Relaxed surfaces of MgPt2O4 (P42/mmc)

Miller indices refer to the conventional cell with roughly a = 5.6 Å, c = 5.6 Å. A slab's termination, or an adsorbate's site, needn't be the most stable one. Unless it was free, the lattice is the bulk crystal's, which may come from another functional.

A (100) slab (4 Mg, 16 O and 8 Pt atoms, net moment 3 μB), relaxed in r2SCAN with the first 12 atoms held:
28
Lattice="5.5148 0 0 0 5.6869 0 0 0 25.3495" pbc="T T F"
O 1.379 1.422 11.296
O 4.136 1.422 11.296
Pt 2.757 2.843 11.279
O 1.379 4.265 11.296
O 4.136 4.265 11.296
Mg 0 1.422 12.675
Mg 0 4.265 12.675
O 1.379 1.422 14.054
O 4.136 1.422 14.054
Pt 2.757 2.843 14.07
O 1.379 4.265 14.054
O 4.136 4.265 14.054
O 1.347 1.493 8.624
O 4.168 1.493 8.624
Pt 2.757 2.843 8.599
O 1.347 4.193 8.624
O 4.168 4.193 8.624
Mg 0 2.843 9.251
Pt 1.404 0 9.879
Pt 4.111 0 9.879
Pt 1.404 0 15.47
Pt 4.111 0 15.47
Mg 0 2.844 16.098
O 1.347 1.494 16.725
O 4.168 1.494 16.725
O 1.347 4.194 16.725
O 4.168 4.194 16.725
Pt 2.757 2.843 16.75

A (100) slab (4 Mg, 16 O and 8 Pt atoms, net moment 5.5 μB), relaxed in r2SCAN with the first 14 atoms held:
28
Lattice="5.5148 0 0 0 5.6869 0 0 0 23.9703" pbc="T T F"
Pt 1.395 0 9.917
Pt 4.119 0 9.917
O 1.379 1.422 11.296
O 4.136 1.422 11.296
Pt 2.757 2.843 11.279
O 1.379 4.265 11.296
O 4.136 4.265 11.296
Mg 0 1.422 12.675
Mg 0 4.265 12.675
O 1.379 1.422 14.054
O 4.136 1.422 14.054
Pt 2.757 2.843 14.07
O 1.379 4.265 14.054
O 4.136 4.265 14.054
Mg 0 1.476 7.313
Mg 0 4.211 7.313
O 1.434 1.384 8.485
O 4.081 1.384 8.485
Pt 2.757 2.843 8.54
O 1.434 4.303 8.485
O 4.081 4.303 8.485
Pt 1.406 0 15.477
Pt 4.108 0 15.477
Pt 2.757 2.843 16.681
O 1.419 1.44 16.756
O 4.095 1.44 16.756
O 1.419 4.247 16.756
O 4.095 4.247 16.756
